Relaxed structures: P42/nmc ZrO2(001) on I41/a CaWO4(001)

2 cells of ZrO2(001) on 1 of CaWO4(001), with [1-10] along [100]; the film is strained by +2.7% and +2.7% in the plane and −0.8% along its normal. The learned potential PET-MAD placed the film on the substrate, for up to three pairs of terminations. DFT then relaxed up to 6 Å on each side of the interface, with the rest of the substrate held and the rest of the film rigid, and the same atoms of each slab alone.

The strained slab of P42/nmc ZrO2(001) alone (28 O and 14 Zr atoms), relaxed in r2SCAN+rVV10:
42
Lattice="5.2217 0 0 0 5.2217 0 0 0 30.72" pbc="T T F"
O 4.047 1.483 6.617
O 1.435 4.094 6.618
Zr 2.793 0.23 7.473
Zr 0.181 2.84 7.474
O 1.289 1.338 8.311
O 3.898 3.948 8.312
O 3.594 1.04 9.328
O 0.981 3.65 9.33
Zr 2.088 2.109 10.214
Zr 4.697 4.72 10.216
O 0.697 0.928 11.134
O 3.306 3.538 11.135
O 3.167 1.04 11.889
O 0.553 3.653 11.89
Zr 4.32 2.494 12.85
Zr 1.709 5.105 12.85
O 0.409 1.193 13.858
O 3.02 3.804 13.858
O 3.021 1.193 14.42
O 0.41 3.804 14.42
Zr 1.709 2.494 15.429
Zr 4.32 5.105 15.429
O 0.407 1.188 16.438
O 3.018 3.798 16.438
O 3.016 1.188 16.998
O 0.405 3.799 16.998
Zr 4.32 2.494 18.007
Zr 1.709 5.105 18.007
O 0.418 1.203 18.976
O 3.029 3.814 18.976
O 3.022 1.192 19.637
O 0.411 3.803 19.637
Zr 1.693 2.48 20.604
Zr 4.304 5.091 20.604
O 0.406 1.164 21.532
O 3.017 3.775 21.532
O 3.023 1.156 22.33
O 0.412 3.767 22.33
Zr 4.327 2.464 23.213
Zr 1.716 5.074 23.213
O 0.41 1.16 24.117
O 3.021 3.771 24.117
